Relaxed structures: Pm-3m RuAl(111) on P63/mmc Nb2GaC(0001)

4 cells of RuAl(111) on 7 of Nb2GaC(0001), with [1-10] along [5-4-10]; the film is strained by −1.8% and −1.8% in the plane and +1.5% along its normal. The learned potential PET-MAD placed the film on the substrate, for up to three pairs of terminations. DFT then relaxed up to 6 Å on each side of the interface, with the rest of the substrate held and the rest of the film rigid, and the same atoms of each slab alone.

The strained slab of Pm-3m RuAl(111) alone (28 Al and 28 Ru atoms), relaxed in r2SCAN+rVV10:
56
Lattice="-1.5631 8.122 0 -6.2523 -5.4146 0 0 0 25.6" pbc="T T F"
Ru -3.966 -0.307 7.231
Ru -0.84 2.401 7.231
Ru -4.748 3.754 7.231
Ru -1.621 6.462 7.231
Al -4.75 -2.571 8.023
Al -1.624 0.137 8.023
Al -5.532 1.49 8.023
Al -2.406 4.198 8.023
Ru -6.314 -0.766 8.831
Ru -3.188 1.941 8.831
Ru -7.096 3.295 8.831
Ru -3.969 6.002 8.831
Al -3.974 -0.328 9.732
Al -0.848 2.379 9.732
Al -4.755 3.733 9.732
Al -1.629 6.44 9.732
Ru -4.756 -2.586 10.6
Ru -1.63 0.121 10.6
Ru -5.538 1.475 10.6
Ru -2.412 4.182 10.6
Al -6.323 -0.791 11.456
Al -3.197 1.916 11.456
Al -7.104 3.27 11.456
Al -3.978 5.977 11.456
Ru -3.979 -0.342 12.309
Ru -0.853 2.366 12.309
Ru -4.761 3.719 12.309
Ru -1.634 6.427 12.309
Al -4.76 -2.595 13.209
Al -1.634 0.113 13.209
Al -5.541 1.466 13.209
Al -2.415 4.174 13.209
Ru -6.322 -0.79 14.071
Ru -3.196 1.918 14.071
Ru -7.104 3.271 14.071
Ru -3.978 5.979 14.071
Al -3.979 -0.339 14.941
Al -0.853 2.368 14.941
Al -4.76 3.722 14.941
Al -1.634 6.429 14.941
Ru -4.76 -2.596 15.805
Ru -1.634 0.112 15.805
Ru -5.542 1.465 15.805
Ru -2.416 4.173 15.805
Al -6.324 -0.79 16.646
Al -3.198 1.917 16.646
Al -7.106 3.27 16.646
Al -3.98 5.978 16.646
Ru -3.979 -0.338 17.59
Ru -0.853 2.369 17.59
Ru -4.761 3.723 17.59
Ru -1.635 6.43 17.59
Al -4.763 -2.596 18.318
Al -1.637 0.112 18.318
Al -5.545 1.465 18.318
Al -2.418 4.173 18.318

The interface (28 Al, 14 C, 14 Ga, 28 Nb and 28 Ru atoms), relaxed in r2SCAN+rVV10:
112
Lattice="-1.5631 8.122 0 -6.2523 -5.4146 0 0 0 38.4" pbc="T T F"
Nb -6.25 -3.61 7.34
Nb -4.686 -0.903 7.34
Nb -1.56 -0.903 7.34
Nb -6.25 1.804 7.34
Nb -3.123 1.804 7.34
Nb -4.686 4.512 7.34
Nb -1.56 4.512 7.34
C -4.686 -2.708 8.503
C -6.25 -0.001 8.503
C -3.123 -0.001 8.503
C -7.813 2.706 8.503
C -4.686 2.706 8.503
C -1.56 2.706 8.503
C -3.123 5.414 8.503
Nb -6.248 -1.805 9.714
Nb -3.122 -1.804 9.714
Nb -4.685 0.903 9.714
Nb -1.559 0.903 9.714
Nb -6.248 3.61 9.714
Nb -3.122 3.61 9.714
Nb -1.559 6.317 9.714
Ga -6.252 -3.61 11.876
Ga -4.689 -0.902 11.876
Ga -1.563 -0.902 11.876
Ga -6.252 1.805 11.876
Ga -3.126 1.805 11.876
Ga -4.689 4.512 11.876
Ga -1.563 4.512 11.876
Nb -6.273 -1.812 14.014
Nb -3.098 -1.821 14.018
Nb -4.679 0.934 14.018
Nb -1.557 0.909 14.033
Nb -6.243 3.608 14.036
Nb -1.564 6.323 14.034
Nb -3.122 3.615 14.06
C -4.7 -2.734 15.205
C -6.255 0.024 15.212
C -3.102 -0.014 15.209
C -7.813 2.705 15.259
C -4.686 2.724 15.307
C -1.584 2.689 15.297
C -3.103 5.4 15.305
Nb -4.689 -0.922 16.34
Nb -6.271 -3.648 16.487
Nb -1.528 -0.901 16.491
Nb -3.141 1.74 16.506
Nb -6.281 1.821 16.49
Nb -4.722 4.545 16.511
Nb -1.512 4.509 16.495
Ga -3.102 3.596 18.476
Ga -5.071 -2.423 18.55
Ga -3.191 -0.542 18.553
Ga -5.729 0.182 18.552
Ga -1.539 1.635 18.863
Ga -5.577 3.221 18.886
Ga -2.161 5.941 18.864
Ru -7.79 2.704 19.659
Ru -3.905 1.484 19.786
Ru -0.863 3.947 19.768
Ru -4.502 5.354 19.774
Al -5.434 -3.182 20.916
Al -2.303 -0.457 20.909
Al -6.23 0.9 20.915
Al -3.089 3.598 21.015
Ru -4.658 -0.916 21.512
Ru -1.522 1.766 21.566
Ru -5.458 3.156 21.571
Ru -2.293 5.876 21.567
Al -6.99 -1.367 22.484
Al -3.883 1.332 22.486
Al -7.778 2.695 22.489
Al -4.659 5.417 22.487
Ru -5.439 -3.168 23.396
Ru -2.307 -0.464 23.396
Ru -6.214 0.891 23.4
Ru -3.093 3.595 23.42
Al -4.65 -0.912 24.196
Al -1.524 1.791 24.229
Al -5.443 3.153 24.231
Al -2.303 5.857 24.228
Ru -6.987 -1.361 25.101
Ru -3.871 1.346 25.101
Ru -7.78 2.701 25.103
Ru -4.651 5.412 25.101
Al -5.433 -3.167 25.997
Al -2.307 -0.459 25.997
Al -6.215 0.894 25.997
Al -3.088 3.602 25.997
Ru -4.652 -0.91 26.859
Ru -1.525 1.797 26.859
Ru -5.433 3.151 26.859
Ru -2.307 5.858 26.859
Al -6.996 -1.363 27.73
Al -3.87 1.345 27.73
Al -7.778 2.699 27.73
Al -4.651 5.406 27.73
Ru -5.433 -3.168 28.593
Ru -2.306 -0.46 28.593
Ru -6.214 0.893 28.593
Ru -3.088 3.601 28.593
Al -4.652 -0.912 29.435
Al -1.525 1.795 29.435
Al -5.433 3.149 29.435
Al -2.307 5.856 29.435
Ru -6.997 -1.363 30.379
Ru -3.871 1.344 30.379
Ru -7.778 2.698 30.379
Ru -4.652 5.405 30.379
Al -5.434 -3.17 31.106
Al -2.308 -0.463 31.106
Al -6.215 0.891 31.106
Al -3.089 3.598 31.106

The interface (28 Al, 14 C, 14 Ga, 28 Nb and 28 Ru atoms), relaxed in r2SCAN+rVV10:
112
Lattice="-1.5631 8.122 0 -6.2523 -5.4146 0 0 0 38.4" pbc="T T F"
Ga -6.249 -3.614 7.022
Ga -4.686 -0.906 7.022
Ga -1.56 -0.906 7.022
Ga -6.249 1.801 7.022
Ga -3.123 1.801 7.022
Ga -4.686 4.508 7.022
Ga -1.56 4.508 7.022
Nb -6.254 -1.805 9.124
Nb -3.128 -1.805 9.124
Nb -4.691 0.902 9.124
Nb -1.565 0.902 9.124
Nb -6.254 3.61 9.124
Nb -3.128 3.61 9.124
Nb -1.565 6.317 9.124
C -4.692 -2.708 10.348
C -6.256 0 10.348
C -3.129 0 10.348
C -0.003 0 10.348
C -4.692 2.707 10.348
C -1.566 2.707 10.348
C -3.129 5.414 10.348
Nb -6.255 -3.61 11.573
Nb -4.692 -0.903 11.573
Nb -1.566 -0.903 11.573
Nb -6.255 1.805 11.573
Nb -3.129 1.805 11.573
Nb -4.692 4.512 11.573
Nb -1.566 4.512 11.573
Ga -6.252 -1.805 13.735
Ga -3.126 -1.805 13.735
Ga -4.689 0.902 13.735
Ga -1.563 0.902 13.735
Ga -6.252 3.61 13.735
Ga -3.126 3.61 13.735
Ga -1.563 6.317 13.735
Nb -1.56 4.502 15.849
Nb -6.226 -3.633 15.918
Nb -4.679 -0.905 15.905
Nb -1.576 -0.912 15.902
Nb -6.249 1.831 15.913
Nb -3.124 1.781 15.905
Nb -4.709 4.487 15.92
C -6.274 0.041 17.088
C -3.125 -0.003 17.136
C -1.505 2.704 17.097
C -3.154 5.364 17.095
C -6.24 -5.391 17.169
C -4.671 -2.732 17.176
C -4.709 2.704 17.169
Nb -1.624 6.298 18.239
Nb -6.224 -1.718 18.262
Nb -3.068 3.563 18.259
Nb -3.126 -1.832 18.386
Nb -4.716 0.927 18.38
Nb -1.536 0.916 18.372
Nb -6.251 3.611 18.561
Al -6.474 -2.971 20.48
Al -3.126 0.005 20.469
Al -6.718 1.296 20.481
Al -4.064 4.362 20.485
Ru -4.179 -2.15 20.899
Ru -0.737 0.188 20.917
Ru -4.498 1.977 20.907
Ru -1.59 4.507 20.893
Al -6.27 3.607 22.002
Al -5.505 -0.431 22.1
Al -2.326 2.249 22.093
Al -3.157 6.288 22.095
Ru -6.287 -2.734 22.891
Ru -3.143 -0.003 22.873
Ru -7.019 1.34 22.892
Ru -3.933 4.085 22.895
Al -1.576 4.505 23.739
Al -3.938 -2.252 23.753
Al -0.799 0.428 23.752
Al -4.691 1.806 23.758
Ru -6.271 3.603 24.624
Ru -5.484 -0.465 24.657
Ru -2.367 2.254 24.651
Ru -3.135 6.31 24.656
Al -6.271 -2.719 25.493
Al -3.14 -0.007 25.485
Al -7.045 1.347 25.491
Al -3.93 4.053 25.497
Ru -3.925 -2.266 26.397
Ru -0.799 0.442 26.397
Ru -4.707 1.795 26.397
Ru -1.581 4.503 26.397
Al -5.489 -0.461 27.268
Al -2.362 2.246 27.268
Al -6.27 3.6 27.268
Al -3.144 6.307 27.268
Ru -6.269 -2.717 28.107
Ru -3.143 -0.01 28.107
Ru -7.05 1.344 28.107
Ru -3.924 4.051 28.107
Al -3.926 -2.266 28.975
Al -0.8 0.441 28.975
Al -4.708 1.795 28.975
Al -1.581 4.502 28.975
Ru -5.491 -0.463 29.899
Ru -2.365 2.245 29.899
Ru -6.273 3.598 29.899
Ru -3.147 6.306 29.899
Al -6.272 -2.719 30.703
Al -3.146 -0.011 30.703
Al -7.053 1.342 30.703
Al -3.927 4.05 30.703
Ru -3.926 -2.268 31.444
Ru -0.8 0.439 31.444
Ru -4.707 1.793 31.444
Ru -1.581 4.5 31.444

The strained slab of Pm-3m RuAl(111) alone (28 Al and 28 Ru atoms), relaxed in r2SCAN+rVV10:
56
Lattice="-1.5631 8.122 0 -6.2523 -5.4146 0 0 0 25.6" pbc="T T F"
Al -6.261 -2.714 7.283
Al -3.134 -0.006 7.283
Al -7.04 1.347 7.283
Al -3.916 4.056 7.283
Ru -3.916 -2.259 7.99
Ru -0.788 0.447 7.99
Ru -4.696 1.802 7.99
Ru -1.57 4.509 7.99
Al -5.479 -0.456 8.953
Al -2.352 2.25 8.953
Al -6.26 3.604 8.954
Al -3.134 6.311 8.954
Ru -6.259 -2.71 9.782
Ru -3.133 -0.002 9.782
Ru -7.041 1.351 9.783
Ru -3.914 4.059 9.783
Al -3.917 -2.264 10.634
Al -0.79 0.443 10.634
Al -4.698 1.797 10.634
Al -1.572 4.504 10.634
Ru -5.481 -0.461 11.524
Ru -2.355 2.246 11.523
Ru -6.262 3.6 11.524
Ru -3.136 6.307 11.524
Al -6.263 -2.719 12.369
Al -3.137 -0.011 12.369
Al -7.045 1.342 12.37
Al -3.919 4.05 12.369
Ru -3.918 -2.265 13.27
Ru -0.792 0.443 13.27
Ru -4.7 1.796 13.27
Ru -1.574 4.504 13.27
Al -5.482 -0.46 14.142
Al -2.355 2.247 14.142
Al -6.263 3.601 14.142
Al -3.137 6.308 14.142
Ru -6.262 -2.716 14.981
Ru -3.136 -0.009 14.981
Ru -7.043 1.345 14.981
Ru -3.917 4.052 14.981
Al -3.919 -2.265 15.848
Al -0.793 0.442 15.848
Al -4.701 1.796 15.848
Al -1.575 4.503 15.848
Ru -5.484 -0.462 16.773
Ru -2.358 2.245 16.773
Ru -6.266 3.599 16.773
Ru -3.14 6.306 16.773
Al -6.265 -2.718 17.577
Al -3.139 -0.01 17.577
Al -7.047 1.343 17.577
Al -3.92 4.051 17.577
Ru -3.919 -2.268 18.318
Ru -0.793 0.44 18.318
Ru -4.7 1.793 18.318
Ru -1.574 4.501 18.318
